Relaxed structures: I4/mmm Pt2Si(101) on R-3m Ti5Al2C3(0001)

4 cells of Pt2Si(101) on 7 of Ti5Al2C3(0001), with [010] along [41-50]; the film is strained by +2.8% and −1.8% in the plane and −0.6% along its normal. The learned potential PET-MAD placed the film on the substrate, for up to three pairs of terminations. DFT then relaxed up to 6 Å on each side of the interface, with the rest of the substrate held and the rest of the film rigid, and the same atoms of each slab alone.

The strained slab of I4/mmm Pt2Si(101) alone (32 Pt and 16 Si atoms), relaxed in r2SCAN+rVV10:
48
Lattice="-1.5305 7.9526 0 -6.1219 -5.3017 0 0 0 24" pbc="T T F"
Pt -4.582 -0.013 6.598
Pt -1.521 2.638 6.597
Pt -5.347 3.963 6.598
Pt -2.286 6.614 6.598
Si -5.351 -2.224 7.07
Si -2.29 0.427 7.07
Si -6.116 1.752 7.07
Si -3.055 4.403 7.07
Pt -6.117 -4.437 7.986
Pt -3.056 -1.787 7.986
Pt -6.882 -0.461 7.986
Pt -3.821 2.19 7.986
Pt -5.364 -2.228 9.572
Pt -2.303 0.422 9.572
Pt -6.13 1.748 9.572
Pt -3.069 4.399 9.572
Si -6.136 -4.44 10.384
Si -3.075 -1.789 10.384
Si -6.901 -0.464 10.384
Si -3.84 2.187 10.384
Pt -4.609 -0.021 11.178
Pt -1.548 2.63 11.178
Pt -5.374 3.955 11.178
Pt -2.313 6.606 11.178
Pt -6.266 -4.463 12.822
Pt -3.205 -1.812 12.822
Pt -7.031 -0.487 12.822
Pt -3.97 2.164 12.822
Si -4.74 -0.045 13.62
Si -1.679 2.606 13.62
Si -5.505 3.931 13.62
Si -2.444 6.582 13.62
Pt -5.518 -2.258 14.438
Pt -2.457 0.393 14.438
Pt -6.283 1.719 14.438
Pt -3.222 4.37 14.438
Pt -4.768 -0.05 16.014
Pt -1.707 2.601 16.014
Pt -5.533 3.926 16.014
Pt -2.472 6.577 16.014
Si -5.534 -2.257 16.973
Si -2.473 0.393 16.973
Si -6.299 1.719 16.973
Si -3.238 4.37 16.973
Pt -3.238 -1.817 17.424
Pt -0.177 0.834 17.424
Pt -4.003 2.159 17.424
Pt -0.942 4.81 17.424

The interface (14 Al, 21 C, 32 Pt, 16 Si and 35 Ti atoms), relaxed in r2SCAN+rVV10:
118
Lattice="-1.5305 7.9526 0 -6.1219 -5.3017 0 0 0 40.32" pbc="T T F"
Ti -6.123 -3.533 6.861
Ti -4.593 -0.883 6.861
Ti -1.532 -0.883 6.861
Ti -6.123 1.768 6.861
Ti -3.062 1.768 6.861
Ti -4.593 4.419 6.861
Ti -1.532 4.419 6.861
C -4.591 -2.651 7.907
C -6.122 0 7.907
C -3.061 0 7.907
C 0 0 7.907
C -4.591 2.651 7.907
C -1.531 2.651 7.907
C -3.061 5.302 7.907
Ti -6.124 -1.766 9.225
Ti -3.063 -1.766 9.225
Ti -4.593 0.885 9.225
Ti -1.532 0.885 9.225
Ti -6.124 3.536 9.225
Ti -3.063 3.536 9.225
Ti -1.532 6.187 9.225
C -6.121 -3.534 10.505
C -4.59 -0.883 10.505
C -1.529 -0.883 10.505
C -6.121 1.767 10.505
C -3.06 1.767 10.505
C -4.59 4.418 10.505
C -1.529 4.418 10.505
Ti -4.591 -2.651 11.58
Ti -6.122 0 11.58
Ti -3.061 0 11.58
Ti 0 0 11.58
Ti -4.591 2.651 11.58
Ti -1.53 2.651 11.58
Ti -3.061 5.302 11.58
Al -6.122 -1.767 13.864
Al -3.061 -1.767 13.864
Al -4.591 0.884 13.864
Al -1.53 0.884 13.864
Al -6.122 3.535 13.864
Al -3.061 3.535 13.864
Al -1.53 6.185 13.864
Ti -4.621 -2.663 16.126
Ti -6.14 -0.025 16.125
Ti -3.062 0.021 16.131
Ti -0.018 0.02 16.122
Ti -4.571 2.65 16.128
Ti -3.05 5.282 16.127
Ti -1.536 2.647 16.188
C -4.611 -0.891 17.241
C -1.532 -0.873 17.241
C -6.129 1.763 17.218
C -4.585 4.402 17.246
C -6.147 -3.539 17.331
C -3.056 1.78 17.329
C -1.526 4.398 17.327
Ti -3.065 -1.777 18.328
Ti -4.631 0.877 18.376
Ti -6.111 3.502 18.375
Ti -1.522 6.207 18.375
Ti -6.079 -1.773 18.519
Ti -1.557 0.842 18.521
Ti -3.076 3.567 18.526
Al -3.95 -3.067 20.576
Al -3.743 -0.376 20.564
Al -3.043 6.044 20.57
Al -6.388 0.101 20.7
Al -4.547 2.342 20.701
Al -7.43 2.786 20.693
Al -1.513 2.637 20.755
Pt -1.995 0.388 22.148
Pt -3.267 4.114 22.112
Pt -5.466 -1.895 22.152
Pt -6.111 1.767 22.63
Si -4.486 0.043 23.218
Si -5.425 4.063 23.216
Si -2.305 6.581 23.244
Si -1.543 2.674 23.303
Pt -3.055 -1.753 23.99
Pt -6.116 -4.346 24.066
Pt -6.973 -0.446 24.085
Pt -3.79 2.172 24.084
Pt -4.628 0.038 25.686
Pt -1.568 2.706 25.72
Pt -5.381 4.055 25.673
Pt -2.347 6.7 25.694
Si -6.157 -4.351 26.489
Si -3.111 -1.698 26.462
Si -6.938 -0.366 26.496
Si -3.895 2.27 26.489
Pt -5.422 -2.131 27.299
Pt -2.361 0.52 27.299
Pt -6.187 1.845 27.299
Pt -3.126 4.496 27.299
Pt -6.271 -4.243 28.943
Pt -3.21 -1.592 28.943
Pt -7.037 -0.266 28.943
Pt -3.976 2.385 28.943
Si -5.509 -2.029 29.741
Si -2.448 0.622 29.741
Si -6.274 1.947 29.741
Si -3.213 4.598 29.741
Pt -4.753 0.189 30.558
Pt -1.692 2.84 30.558
Pt -5.518 4.165 30.558
Pt -2.457 6.816 30.558
Pt -5.527 -2.008 32.135
Pt -2.466 0.643 32.135
Pt -6.292 1.968 32.135
Pt -3.231 4.619 32.135
Si -4.761 0.203 33.093
Si -1.7 2.854 33.093
Si -5.526 4.179 33.093
Si -2.465 6.83 33.093
Pt -6.292 -4.216 33.544
Pt -3.231 -1.565 33.544
Pt -7.057 -0.24 33.544
Pt -3.996 2.411 33.544

The interface (14 Al, 21 C, 32 Pt, 16 Si and 35 Ti atoms), relaxed in r2SCAN+rVV10:
118
Lattice="-1.5305 7.9526 0 -6.1219 -5.3017 0 0 0 40.32" pbc="T T F"
Ti -4.593 -2.655 6.846
Ti -6.124 -0.004 6.846
Ti -3.063 -0.004 6.846
Ti -4.593 2.647 6.846
Ti -1.532 2.647 6.846
Ti -3.063 5.298 6.846
Ti -1.532 7.949 6.846
C -6.123 -3.537 7.994
C -4.592 -0.886 7.994
C -1.531 -0.886 7.994
C -6.123 1.765 7.994
C -3.062 1.765 7.994
C -4.592 4.416 7.994
C -1.531 4.416 7.994
Ti -6.122 -1.769 9.139
Ti -3.061 -1.769 9.139
Ti -4.592 0.882 9.139
Ti -1.531 0.882 9.139
Ti -6.122 3.533 9.139
Ti -3.061 3.533 9.139
Ti -1.531 6.184 9.139
Al -4.591 -2.651 11.397
Al -6.122 0 11.397
Al -3.061 0 11.397
Al 0 0 11.397
Al -4.591 2.651 11.397
Al -1.53 2.651 11.397
Al -3.061 5.302 11.397
Ti -6.122 -1.767 13.681
Ti -3.061 -1.767 13.681
Ti -4.591 0.884 13.681
Ti -1.53 0.884 13.681
Ti -6.122 3.535 13.681
Ti -3.061 3.535 13.681
Ti -1.53 6.185 13.681
C -6.122 -3.534 14.759
C -4.591 -0.884 14.759
C -1.53 -0.884 14.759
C -6.122 1.767 14.759
C -3.061 1.767 14.759
C -4.591 4.418 14.759
C -1.53 4.418 14.759
Ti -4.602 -2.642 16.041
Ti -3.076 -0.005 16.043
Ti -7.642 2.641 16.042
Ti -4.594 2.639 16.04
Ti -1.528 2.664 16.044
Ti -3.049 5.305 16.043
Ti -6.124 -0.002 16.086
C -3.071 -1.757 17.316
C -1.531 0.883 17.297
C -6.127 3.52 17.308
C -3.047 3.538 17.314
C -6.136 -1.752 17.376
C -4.605 0.865 17.372
C -1.512 6.184 17.382
Ti -4.595 4.413 18.333
Ti -6.13 -3.563 18.372
Ti -1.541 -0.865 18.373
Ti -3.042 1.759 18.371
Ti -4.585 -0.915 18.49
Ti -6.106 1.787 18.485
Ti -1.563 4.411 18.499
Al -4.62 -3.357 20.575
Al -3.939 2.995 20.575
Al -3.676 5.686 20.583
Al -0.191 -0.151 20.722
Al -3.094 0.271 20.71
Al -1.289 2.512 20.683
Al -6.078 0.005 20.761
Pt -2.125 4.51 22.097
Pt -4.365 -1.499 22.182
Pt -5.616 2.254 22.237
Pt -1.544 0.888 22.647
Si -2.195 -1.411 23.208
Si -3.171 2.642 23.221
Si -5.355 -3.899 23.251
Si -6.155 -0.017 23.31
Pt -4.605 4.445 24.01
Pt -3.909 0.517 24.089
Pt -0.722 3.112 24.102
Pt -1.555 7.036 24.1
Pt -5.407 -3.975 25.715
Pt -2.376 -1.318 25.673
Pt -6.187 0.008 25.732
Pt -3.135 2.687 25.696
Si -3.894 0.471 26.506
Si -0.846 3.096 26.505
Si -4.676 4.438 26.473
Si -1.62 7.093 26.506
Pt -4.686 -1.745 27.311
Pt -1.625 0.905 27.311
Pt -5.451 2.231 27.311
Pt -2.39 4.882 27.311
Pt -4.047 0.439 28.954
Pt -0.986 3.09 28.954
Pt -4.812 4.416 28.954
Pt -1.752 7.067 28.954
Si -4.817 -1.77 29.752
Si -1.756 0.881 29.752
Si -5.583 2.207 29.752
Si -2.522 4.857 29.752
Pt -5.595 -3.982 30.57
Pt -2.534 -1.331 30.57
Pt -6.36 -0.006 30.57
Pt -3.3 2.645 30.57
Pt -4.845 -1.775 32.146
Pt -1.784 0.876 32.146
Pt -5.61 2.202 32.146
Pt -2.549 4.852 32.146
Si -5.611 -3.982 33.105
Si -2.55 -1.331 33.105
Si -6.377 -0.006 33.105
Si -3.316 2.645 33.105
Pt -4.08 0.434 33.556
Pt -1.02 3.085 33.556
Pt -4.846 4.411 33.556
Pt -1.785 7.062 33.556
